Relaxed structures from a DFT study of CH2N adsorbed on Ru(0001)

They can include metastable forms and reference structures, such as a clean host or a free molecule. Learned potentials proposed many of the starting structures, and made any amorphous part.

A slab (CH2NRu64), relaxed in rev-vdW-DF2 with the first 32 atoms held:
68
Lattice="10.8425 0 0 -5.4212 9.3898 0 0 0 22.5" pbc="T T F"
Ru 0 1.565 6
Ru 2.711 1.565 6
Ru 5.421 1.565 6
Ru 8.132 1.565 6
Ru -1.355 3.912 6
Ru 1.355 3.912 6
Ru 4.066 3.912 6
Ru 6.777 3.912 6
Ru -2.711 6.26 6
Ru 0 6.26 6
Ru 2.711 6.26 6
Ru 5.421 6.26 6
Ru -4.066 8.607 6
Ru -1.355 8.607 6
Ru 1.355 8.607 6
Ru 4.066 8.607 6
Ru 1.355 0.783 8.138
Ru 4.066 0.783 8.138
Ru 6.777 0.783 8.138
Ru 9.487 0.783 8.138
Ru 0 3.13 8.138
Ru 2.711 3.13 8.138
Ru 5.421 3.13 8.138
Ru 8.132 3.13 8.138
Ru -1.355 5.477 8.138
Ru 1.355 5.477 8.138
Ru 4.066 5.477 8.138
Ru 6.777 5.477 8.138
Ru -2.711 7.825 8.138
Ru 0 7.825 8.138
Ru 2.711 7.825 8.138
Ru 5.421 7.825 8.138
Ru 8.139 1.552 10.231
Ru -0.003 1.556 10.275
Ru 2.719 1.562 10.27
Ru 5.437 1.551 10.274
Ru -1.357 3.912 10.274
Ru 1.369 3.911 10.266
Ru 4.063 3.913 10.266
Ru 6.79 3.911 10.274
Ru 2.718 6.245 10.268
Ru -2.705 6.258 10.266
Ru 0.005 6.256 10.274
Ru 5.429 6.254 10.275
Ru -4.059 8.604 10.268
Ru -1.35 8.604 10.267
Ru 1.358 8.611 10.276
Ru 4.072 8.61 10.279
Ru 1.333 0.781 12.332
Ru 4.096 0.782 12.334
Ru 2.712 3.114 12.332
Ru 0.047 3.159 12.323
Ru 5.385 3.157 12.32
Ru -1.347 5.488 12.333
Ru 1.35 5.472 12.329
Ru 4.079 5.474 12.33
Ru 6.775 5.487 12.334
Ru -2.707 7.825 12.331
Ru 0.007 7.835 12.338
Ru 2.712 7.769 12.325
Ru 5.417 7.834 12.335
Ru 6.705 0.743 12.414
Ru 9.564 0.745 12.409
Ru 8.135 3.177 12.387
N 8.137 1.498 13.603
C 8.14 2.537 14.501
H 7.21 2.747 15.038
H 9.075 2.746 15.031

A slab (CH2NRu64), relaxed in rev-vdW-DF2 with the first 32 atoms held:
68
Lattice="10.8425 0 0 -5.4212 9.3898 0 0 0 22.5" pbc="T T F"
Ru 0 1.565 6
Ru 2.711 1.565 6
Ru 5.421 1.565 6
Ru 8.132 1.565 6
Ru -1.355 3.912 6
Ru 1.355 3.912 6
Ru 4.066 3.912 6
Ru 6.777 3.912 6
Ru -2.711 6.26 6
Ru 0 6.26 6
Ru 2.711 6.26 6
Ru 5.421 6.26 6
Ru -4.066 8.607 6
Ru -1.355 8.607 6
Ru 1.355 8.607 6
Ru 4.066 8.607 6
Ru 1.355 0.783 8.138
Ru 4.066 0.783 8.138
Ru 6.777 0.783 8.138
Ru 9.487 0.783 8.138
Ru 0 3.13 8.138
Ru 2.711 3.13 8.138
Ru 5.421 3.13 8.138
Ru 8.132 3.13 8.138
Ru -1.355 5.477 8.138
Ru 1.355 5.477 8.138
Ru 4.066 5.477 8.138
Ru 6.777 5.477 8.138
Ru -2.711 7.825 8.138
Ru 0 7.825 8.138
Ru 2.711 7.825 8.138
Ru 5.421 7.825 8.138
Ru -4.074 8.604 10.247
Ru 1.375 8.605 10.247
Ru 0.012 1.56 10.275
Ru 2.715 1.555 10.271
Ru 5.43 1.555 10.269
Ru 8.132 1.562 10.273
Ru -1.351 3.897 10.268
Ru 1.356 3.91 10.268
Ru 4.074 3.904 10.265
Ru 6.789 3.91 10.268
Ru -2.707 6.261 10.266
Ru 0.008 6.262 10.264
Ru 2.713 6.256 10.273
Ru 5.432 6.257 10.274
Ru -1.347 8.608 10.265
Ru 4.073 8.599 10.271
Ru 1.364 0.761 12.328
Ru 4.071 0.829 12.335
Ru 6.769 0.76 12.328
Ru 9.489 0.777 12.332
Ru 0.01 3.11 12.33
Ru 2.709 3.13 12.33
Ru 5.426 3.13 12.329
Ru 8.128 3.111 12.33
Ru 1.4 5.453 12.333
Ru 4.067 5.466 12.33
Ru 6.734 5.451 12.337
Ru 2.706 7.816 12.327
Ru 5.432 7.817 12.328
Ru -1.352 5.431 12.396
Ru -2.703 7.832 12.395
Ru 0 7.826 12.398
N -1.354 7.112 13.721
C -1.352 6.058 14.57
H -2.286 5.793 15.077
H -0.416 5.794 15.075
